Relaxed crystal structures

Sc2Hf2N3 (C2/m), relaxed in r2SCAN+rVV10:
{"group": "C2/m", "cell": {"a": 10.633, "b": 3.192, "c": 5.511, "beta": 100.67}, "sites": [["Sc", "4i", 0.1351, 0, 0.3693], ["Hf", "4i", 0.3754, 0, 0.1153], ["N", "2a", 0, 0, 0], ["N", "4i", 0.248, 0, 0.7547]]}

ScHf2Sn (Cmcm), relaxed in r2SCAN+rVV10:
{"group": "Cmcm", "cell": {"a": 4.259, "b": 20.34, "c": 4.262}, "sites": [["Sc", "4c", 0, 0.1886, 0.25], ["Hf", "4c", 0, 0.5531, 0.25], ["Hf", "4c", 0, 0.9444, 0.25], ["Sn", "4c", 0, 0.3343, 0.25]]}

Sc2MgHf (P4/mmm), relaxed in r2SCAN+rVV10:
{"group": "P4/mmm", "cell": {"a": 3.239, "c": 8.851}, "sites": [["Sc", "2g", 0, 0, 0.2566], ["Mg", "1c", 0.5, 0.5, 0], ["Hf", "1d", 0.5, 0.5, 0.5]]}

Sc2MgHf (Pmm2), relaxed in r2SCAN+rVV10:
{"group": "Pmm2", "cell": {"a": 3.152, "b": 5.257, "c": 5.618}, "sites": [["Mg", "1a", 0, 0, 0], ["Hf", "1b", 0, 0.5, 0.324], ["Sc", "1c", 0.5, 0, 0.4839], ["Sc", "1d", 0.5, 0.5, 0.8223]]}

Sc2MgHf (Pmm2), relaxed in PBEsol:
{"group": "Pmm2", "cell": {"a": 3.097, "b": 5.119, "c": 5.651}, "sites": [["Mg", "1a", 0, 0, 0], ["Hf", "1b", 0, 0.5, 0.3209], ["Sc", "1c", 0.5, 0, 0.481], ["Sc", "1d", 0.5, 0.5, 0.8085]]}

Sc2Hf3Ge4 (P21/c), relaxed in r2SCAN+rVV10:
{"group": "P2_1/c", "cell": {"a": 7.227, "b": 7.225, "c": 6.969, "beta": 110.17}, "sites": [["Sc", "4e", 0.3134, 0.1732, 0.44], ["Hf", "2a", 0, 0, 0], ["Hf", "4e", 0.25, 0.6769, 0.2549], ["Ge", "4e", 0.0213, 0.1358, 0.6389], ["Ge", "4e", 0.4181, 0.529, 0.6561]]}

Sc2Hf3Ge4 (Pnma), relaxed in r2SCAN+rVV10:
{"group": "Pnma", "cell": {"a": 7.097, "b": 13.489, "c": 7.166}, "sites": [["Sc", "8d", 0.9797, 0.0981, 0.8226], ["Hf", "4c", 0.3098, 0.25, 0.0002], ["Hf", "8d", 0.6364, 0.1232, 0.1659], ["Ge", "4c", 0.1715, 0.25, 0.6461], ["Ge", "4c", 0.9365, 0.25, 0.1167], ["Ge", "8d", 0.7944, 0.0421, 0.4658]]}

Sc4HfN4 (R-3m), relaxed in r2SCAN+rVV10:
{"group": "R-3m", "cell": {"a": 3.193, "c": 39.267}, "sites": [["Sc", "6c", 0, 0, 0.2039], ["Sc", "6c", 0, 0, 0.3995], ["Hf", "3a", 0, 0, 0], ["N", "6c", 0, 0, 0.1], ["N", "6c", 0, 0, 0.3012]]}

Sc4HfN4 (I4/m), relaxed in r2SCAN+rVV10:
{"group": "I4/m", "cell": {"a": 7.14, "c": 4.491}, "sites": [["Hf", "2a", 0, 0, 0], ["Sc", "8h", 0.3918, 0.1879, 0], ["N", "8h", 0.0973, 0.2942, 0]]}

ScHf2Sn (Cmcm), relaxed in r2SCAN+rVV10:
{"group": "Cmcm", "cell": {"a": 6.171, "b": 11.037, "c": 5.065}, "sites": [["Sn", "4c", 0, 0.3323, 0.25], ["Sc", "4c", 0, 0.8258, 0.25], ["Hf", "8g", 0.2492, 0.0773, 0.25]]}
